Relaxed structures: Pm-3m NiAl(110) on R-3m NaHF2(01-12)

3 cells of NiAl(110) on 2 of NaHF2(01-12), with [1-11] along [01-1-1]; the film is strained by +0.4% and −4.0% in the plane and +1.4% along its normal. The learned potential PET-MAD placed the film on the substrate, for up to three pairs of terminations. DFT then relaxed up to 6 Å on each side of the interface, with the rest of the substrate held and the rest of the film rigid, and the same atoms of each slab alone.

The interface (18 Al, 28 F, 14 H, 14 Na and 18 Ni atoms), relaxed in r2SCAN+rVV10:
92
Lattice="0 4.9676 0 -6.7182 0 0 0 0 43.2" pbc="T T F"
F -5.04 1.583 6.621
F -1.681 1.583 6.621
H -5.04 0.558 6.979
H -1.681 0.558 6.979
Na -3.36 2.957 7.059
Na -0.001 2.957 7.059
F -5.039 4.415 7.393
F -1.68 4.415 7.393
F -3.36 2.78 9.304
F -0.001 2.78 9.304
H -3.36 1.742 9.744
H -0.001 1.742 9.744
Na -5.041 4.23 9.699
Na -1.682 4.23 9.699
F -3.361 0.694 10.174
F -0.002 0.694 10.174
F -5.039 3.954 11.983
F -1.68 3.954 11.983
Na -3.359 0.425 12.426
Na 0 0.425 12.426
H -5.039 2.909 12.426
H -1.68 2.909 12.426
F -5.039 1.863 12.87
F -1.68 1.863 12.87
F -3.359 0.122 14.661
F 0 0.122 14.661
Na -5.039 1.56 15.105
Na -1.68 1.56 15.105
H -3.359 4.044 15.105
H 0 4.044 15.105
F -3.359 2.998 15.548
F 0 2.998 15.548
F -5.039 1.258 17.339
F -1.68 1.258 17.339
H -5.039 0.212 17.783
H -1.68 0.212 17.783
Na -3.359 2.696 17.783
Na 0 2.696 17.783
F -5.039 4.134 18.226
F -1.68 4.134 18.226
F -6.696 2.432 20.045
F -3.381 2.413 20.047
H -3.321 1.371 20.544
H -0.029 1.384 20.476
Na -1.693 3.821 20.461
Na -5.022 3.936 20.501
F -0.097 0.333 20.897
F -3.247 0.357 21.005
F -5.049 3.742 22.716
F -1.708 3.526 22.778
H -5.071 2.563 22.922
F -5.08 1.505 23.028
Na -0.013 0.099 23.163
Na -3.421 0.117 23.349
H -1.677 2.687 23.325
F -1.653 1.488 23.979
Al -1.634 1.475 25.904
Al -3.883 3.108 26.265
Al -6.099 4.765 26.307
Ni -1.64 3.958 26.42
Ni -3.841 0.622 26.459
Ni -6.136 2.283 26.452
Ni -2.732 2.259 28.344
Ni -0.538 0.653 28.354
Al -4.993 1.453 28.384
Al -0.518 3.126 28.374
Ni -4.989 3.935 28.396
Al -2.75 4.75 28.385
Ni -3.874 0.614 30.411
Al -1.635 1.452 30.418
Ni -6.114 2.289 30.403
Al -3.868 3.097 30.417
Ni -1.635 3.934 30.415
Al -6.119 4.772 30.416
Ni -0.516 0.622 32.471
Al -4.995 1.45 32.463
Ni -2.755 2.277 32.471
Al -0.516 3.106 32.463
Ni -4.995 3.933 32.471
Al -2.756 4.762 32.463
Ni -3.875 0.623 34.469
Al -1.636 1.451 34.515
Ni -6.115 2.279 34.469
Al -3.875 3.107 34.515
Ni -1.636 3.935 34.469
Al -6.115 4.763 34.515
Ni -0.513 0.626 36.464
Ni -2.753 2.282 36.464
Ni -4.992 3.938 36.464
Al -4.993 1.454 36.624
Al -0.514 3.11 36.624
Al -2.753 4.766 36.624

The strained slab of Pm-3m NiAl(110) alone (18 Al and 18 Ni atoms), relaxed in r2SCAN+rVV10:
36
Lattice="0 4.9676 0 -6.7182 0 0 0 0 24" pbc="T T F"
Al -1.632 1.438 6.763
Al -3.872 3.094 6.763
Al -6.111 4.75 6.763
Ni -3.872 0.61 6.992
Ni -6.111 2.266 6.992
Ni -1.633 3.922 6.992
Ni -0.513 0.609 8.923
Al -4.992 1.437 8.927
Ni -2.752 2.265 8.923
Al -0.513 3.093 8.927
Ni -4.992 3.921 8.923
Al -2.752 4.749 8.927
Ni -3.872 0.609 10.959
Al -1.633 1.437 10.971
Ni -6.112 2.265 10.959
Al -3.872 3.093 10.971
Ni -1.633 3.921 10.959
Al -6.112 4.749 10.971
Ni -0.513 0.609 13.023
Al -4.992 1.437 13.015
Ni -2.752 2.264 13.023
Al -0.514 3.093 13.015
Ni -4.992 3.92 13.023
Al -2.753 4.749 13.015
Ni -3.873 0.61 15.021
Ni -6.112 2.266 15.021
Ni -1.633 3.922 15.021
Al -1.633 1.438 15.067
Al -3.873 3.094 15.067
Al -6.112 4.75 15.067
Ni -0.51 0.613 17.016
Ni -2.75 2.269 17.016
Ni -4.989 3.925 17.016
Al -4.99 1.441 17.176
Al -0.511 3.097 17.176
Al -2.751 4.753 17.176
